Relaxed point defects in Ti2AlC (R-3m)

Each is one defect in a periodic cell, named by the atoms that it adds and removes. Nearby atoms may have rearranged, and its site needn't be the most stable one. Unless it was free, the lattice is the bulk crystal's, which may come from another functional.

One Al vacancy (Al31C32Ti64, net moment 3.8 μB), relaxed in r2SCAN:
127
Lattice="-6.0667 -5.2641 0.0019 -18.2001 -5.2641 0.0019 -1.5167 0.8874 -27.7384" pbc="T T T"
C -24.267 -8.765 -26.445
C -19.716 -6.134 -26.446
C -16.684 -6.134 -26.446
C -13.65 -6.134 -26.446
C -15.167 -3.501 -26.447
C -12.133 -3.502 -26.447
C -9.1 -3.501 -26.447
C -4.55 -0.869 -26.448
Ti -22.749 -7.888 -25.358
Ti -19.716 -7.888 -25.358
Ti -18.199 -5.256 -25.359
Ti -15.166 -5.256 -25.359
Ti -12.133 -5.256 -25.359
Ti -10.616 -2.624 -25.36
Ti -7.583 -2.624 -25.36
Ti -3.032 0.008 -25.361
Al -21.234 -7.007 -23.043
Al -18.202 -7.006 -23.043
Al -16.685 -4.377 -23.044
Al -13.651 -4.376 -23.045
Al -10.618 -4.377 -23.045
Al -7.585 -4.377 -23.044
Al -9.101 -1.742 -23.045
Al -6.069 -1.743 -23.046
Ti -22.751 -7.888 -20.798
Ti -19.717 -7.888 -20.797
Ti -18.201 -5.255 -20.799
Ti -15.165 -5.255 -20.799
Ti -12.133 -5.255 -20.799
Ti -10.617 -2.625 -20.8
Ti -7.583 -2.624 -20.799
Ti -3.035 0.009 -20.801
Al -19.717 -6.134 -18.554
Al -16.682 -6.137 -18.554
Al -13.648 -6.134 -18.554
Al -15.166 -3.504 -18.554
Al -12.132 -3.505 -18.553
Al -9.099 -3.505 -18.553
Al -6.065 -3.505 -18.554
Al -4.549 -0.87 -18.554
Ti -19.719 -7.886 -16.241
Ti -18.2 -5.256 -16.243
Ti -15.168 -5.256 -16.243
Ti -12.133 -5.255 -16.238
Ti -9.101 -5.255 -16.238
Ti -10.617 -2.624 -16.24
Ti -7.582 -2.623 -16.242
Ti -4.55 -2.622 -16.241
C -21.235 -7.008 -15.15
C -18.201 -7.011 -15.152
C -15.166 -7.011 -15.153
C -16.684 -4.377 -15.155
C -13.65 -4.377 -15.153
C -7.583 -4.377 -15.153
C -6.066 -1.744 -15.152
C -10.617 -4.379 -15.149
Ti -21.237 -8.765 -13.855
Ti -19.717 -6.129 -13.856
Ti -16.684 -6.133 -13.86
Ti -13.65 -6.129 -13.857
Ti -12.136 -3.501 -13.855
Ti -9.097 -3.501 -13.855
Ti -6.064 -3.501 -13.857
Ti -4.55 -0.867 -13.847
C -19.725 -7.881 -12.555
C -18.2 -5.255 -12.567
C -15.167 -5.255 -12.567
C -10.617 -2.631 -12.557
C -7.575 -2.617 -12.557
C -12.13 -5.254 -12.535
C -9.104 -5.255 -12.535
C -4.55 -2.62 -12.539
Ti -21.218 -7.017 -11.468
Ti -18.201 -7.005 -11.474
Ti -15.166 -7.005 -11.475
Ti -16.683 -4.392 -11.472
Ti -13.66 -4.377 -11.471
Ti -10.617 -4.355 -11.464
Ti -7.573 -4.377 -11.471
Ti -6.081 -1.753 -11.471
Al -21.258 -8.86 -9.179
Al -16.684 -6.185 -9.159
Al -19.616 -6.083 -9.18
Al -13.75 -6.085 -9.18
Al -6.044 -3.594 -9.181
Al -12.217 -3.431 -9.159
Al -9.02 -3.432 -9.16
Ti -10.616 -4.401 -6.994
Ti -6.145 -1.764 -6.99
Ti -2.949 -1.766 -6.989
Ti -22.751 -9.672 -6.935
Ti -18.217 -7.008 -6.913
Ti -15.148 -7.008 -6.914
Ti -13.709 -4.39 -6.933
Ti -7.526 -4.388 -6.934
Al -19.719 -7.908 -4.689
Al -16.681 -7.913 -4.705
Al -18.189 -5.27 -4.69
Al -15.177 -5.27 -4.69
Al -12.146 -5.265 -4.725
Al -9.085 -5.266 -4.725
Al -7.577 -2.644 -4.692
Al -4.547 -2.63 -4.734
Ti -22.751 -9.65 -2.394
Ti -18.199 -7.022 -2.395
Ti -15.168 -7.022 -2.395
Ti -13.65 -4.391 -2.396
Ti -10.617 -4.392 -2.393
Ti -7.585 -4.391 -2.396
Ti -6.068 -1.758 -2.392
Ti -3.033 -1.758 -2.391
C -21.232 -8.776 -1.306
C -16.683 -6.143 -1.307
C -13.651 -6.145 -1.307
C -10.617 -6.145 -1.307
C -12.132 -3.513 -1.309
C -9.101 -3.513 -1.309
C -6.068 -3.512 -1.308
C -1.516 -0.881 -1.309
Ti -19.716 -7.899 -0.007
Ti -16.683 -7.898 -0.007
Ti -18.2 -5.266 -0.009
Ti -15.167 -5.266 -0.008
Ti -12.134 -5.267 -0.007
Ti -9.1 -5.267 -0.007
Ti -7.584 -2.635 -0.009
Ti -4.55 -2.635 -0.008
